Relaxed surfaces of Y4Pt3Ga (Pm)

Miller indices refer to the conventional cell with roughly a = 7.2 Å, b = 4.5 Å, c = 5.6 Å, beta = 90.3°. A slab's termination, or an adsorbate's site, needn't be the most stable one. Unless it was free, the lattice is the bulk crystal's, which may come from another functional.

A (210) slab (4 Ga, 12 Pt and 16 Y atoms), relaxed in RPBE with the first 16 atoms held:
32
Lattice="5.6956 0 0 -0.0633 11.5907 0 0 0 24.8469" pbc="T T F"
Pt 3.593 8.226 6.615
Pt 4.817 2.37 6.673
Y 4.719 5.407 6.727
Y 3.622 11.162 6.728
Y 0.642 8.774 7.223
Ga 0.805 0.294 7.272
Y 1.996 3.122 7.35
Pt 1.777 6.039 7.387
Pt 4.879 10.535 9.234
Pt 3.633 4.795 9.303
Y 4.788 2.012 9.445
Y 3.539 7.783 9.414
Y 0.691 5.375 10.019
Y 2.009 11.262 10.133
Pt 1.86 2.632 10.211
Ga 0.693 8.483 10.279
Pt 4.888 7.028 12.129
Pt 3.619 1.262 12.157
Y 3.561 4.26 12.263
Y 4.724 10.084 12.357
Y 0.689 1.862 12.843
Y 2.014 7.764 12.985
Ga 0.719 4.931 13.072
Pt 1.771 10.732 13.128
Pt 4.888 3.567 14.894
Y 3.503 0.794 15.039
Y 4.799 6.594 15.035
Pt 3.629 9.408 15.028
Y 2.025 4.229 15.68
Pt 1.869 7.185 15.72
Y 0.666 9.983 15.695
Ga 0.617 1.502 15.976

A (210) slab (4 Ga, 12 Pt and 16 Y atoms), relaxed in RPBE with the first 16 atoms held:
32
Lattice="5.6956 0 0 -0.0633 11.5907 0 0 0 24.8469" pbc="T T F"
Ga 0.61 1.521 6.38
Pt 1.852 7.206 6.648
Y 2.016 4.244 6.661
Y 0.669 10.006 6.716
Y 3.503 0.803 7.341
Y 4.776 6.625 7.317
Pt 3.631 9.427 7.373
Pt 4.876 3.588 7.453
Ga 0.693 4.981 9.234
Pt 1.797 10.721 9.302
Y 2.009 7.76 9.38
Y 0.691 1.873 9.494
Y 3.539 4.281 10.099
Y 4.724 10.101 10.068
Pt 3.633 1.293 10.21
Pt 4.879 7.033 10.279
Pt 1.88 2.666 12.118
Ga 0.696 8.497 12.098
Y 2 11.291 12.279
Y 0.662 5.403 12.364
Y 4.825 2.007 12.909
Y 3.53 7.798 12.972
Pt 3.615 4.805 13.077
Pt 4.873 10.548 13.137
Y 2.003 3.118 14.998
Pt 1.769 6.039 14.994
Ga 0.807 0.292 15.126
Y 0.636 8.777 15.156
Pt 4.822 2.372 15.681
Y 4.715 5.403 15.651
Y 3.625 11.163 15.65
Pt 3.586 8.223 15.769

A (210) slab with CO added as an adsorbate (1 C, 8 Ga, 1 O, 24 Pt and 32 Y atoms), relaxed in RPBE with the first 32 atoms held:
66
Lattice="11.3913 0 0 -0.0633 11.5907 0 0 0 24.8469" pbc="T T F"
Pt 3.593 8.226 6.615
Pt 9.289 8.226 6.615
Pt 4.817 2.37 6.673
Pt 10.513 2.37 6.673
Y 4.719 5.407 6.727
Y 10.415 5.407 6.727
Y 3.622 11.162 6.728
Y 9.317 11.162 6.728
Y 0.642 8.774 7.223
Y 6.338 8.774 7.223
Ga 0.805 0.294 7.272
Ga 6.501 0.294 7.272
Y 1.996 3.122 7.35
Y 7.692 3.122 7.35
Pt 1.777 6.039 7.387
Pt 7.473 6.039 7.387
Pt 4.879 10.535 9.234
Pt 10.575 10.535 9.234
Pt 3.633 4.795 9.303
Pt 9.329 4.795 9.303
Y 4.788 2.012 9.445
Y 10.483 2.012 9.445
Y 3.539 7.783 9.414
Y 9.235 7.783 9.414
Y 0.691 5.375 10.019
Y 6.386 5.375 10.019
Y 2.009 11.262 10.133
Y 7.705 11.262 10.133
Pt 1.86 2.632 10.211
Pt 7.556 2.632 10.211
Ga 0.693 8.483 10.279
Ga 6.389 8.483 10.279
Pt 3.609 1.263 12.147
Pt 4.896 7.012 12.128
Pt 10.574 7.019 12.136
Pt 9.333 1.275 12.158
Y 9.242 4.281 12.221
Y 3.547 4.244 12.265
Y 4.738 10.085 12.325
Y 10.419 10.083 12.371
Y 6.374 1.849 12.818
Y 0.697 1.847 12.923
Y 2.021 7.743 12.965
Y 7.714 7.756 12.992
Ga 0.743 4.939 13.132
Ga 6.404 4.931 13.068
Pt 1.783 10.698 13.09
Pt 7.465 10.723 13.109
Pt 10.407 3.669 14.812
Pt 4.97 3.524 14.855
Pt 3.689 9.296 14.938
Y 9.092 0.79 15.009
Pt 9.351 9.442 15.038
Y 3.497 0.751 15.084
Y 4.78 6.536 15.051
Y 10.491 6.646 15.052
Y 1.998 3.911 15.748
Y 7.691 4.231 15.714
Pt 1.848 7.147 15.669
Pt 7.559 7.183 15.723
Y 6.369 9.94 15.668
Y 0.804 10.034 15.734
Ga 6.285 1.48 15.995
C 1.596 1.715 16.253
O 1.709 0.37 16.504
Ga 11.004 2.201 16.849

A (210) slab (8 Ga, 24 Pt and 32 Y atoms), relaxed in RPBE with the first 32 atoms held:
64
Lattice="11.3913 0 0 -0.0633 11.5907 0 0 0 24.8469" pbc="T T F"
Pt 3.593 8.226 6.615
Pt 9.289 8.226 6.615
Pt 4.817 2.37 6.673
Pt 10.513 2.37 6.673
Y 4.719 5.407 6.727
Y 10.415 5.407 6.727
Y 3.622 11.162 6.728
Y 9.317 11.162 6.728
Y 0.642 8.774 7.223
Y 6.338 8.774 7.223
Ga 0.805 0.294 7.272
Ga 6.501 0.294 7.272
Y 1.996 3.122 7.35
Y 7.692 3.122 7.35
Pt 1.777 6.039 7.387
Pt 7.473 6.039 7.387
Pt 4.879 10.535 9.234
Pt 10.575 10.535 9.234
Pt 3.633 4.795 9.303
Pt 9.329 4.795 9.303
Y 4.788 2.012 9.445
Y 10.483 2.012 9.445
Y 3.539 7.783 9.414
Y 9.235 7.783 9.414
Y 0.691 5.375 10.019
Y 6.386 5.375 10.019
Y 2.009 11.262 10.133
Y 7.705 11.262 10.133
Pt 1.86 2.632 10.211
Pt 7.556 2.632 10.211
Ga 0.693 8.483 10.279
Ga 6.389 8.483 10.279
Pt 4.894 7.025 12.129
Pt 10.588 7.026 12.128
Pt 3.624 1.26 12.156
Pt 9.319 1.26 12.156
Y 3.567 4.257 12.264
Y 9.263 4.257 12.265
Y 4.729 10.082 12.359
Y 10.425 10.082 12.36
Y 0.695 1.858 12.842
Y 6.39 1.857 12.844
Y 2.019 7.761 12.984
Y 7.715 7.761 12.985
Ga 0.724 4.929 13.072
Ga 6.42 4.928 13.071
Pt 1.776 10.73 13.132
Pt 7.472 10.729 13.129
Pt 4.898 3.56 14.894
Pt 10.597 3.556 14.896
Y 3.517 0.785 15.038
Y 9.207 0.786 15.038
Y 4.806 6.588 15.034
Y 10.501 6.586 15.033
Pt 3.638 9.398 15.027
Pt 9.334 9.402 15.029
Y 2.032 4.218 15.677
Y 7.729 4.223 15.677
Pt 1.875 7.173 15.719
Pt 7.571 7.178 15.72
Y 0.678 9.971 15.697
Y 6.372 9.976 15.696
Ga 0.635 1.486 15.966
Ga 6.324 1.497 15.979
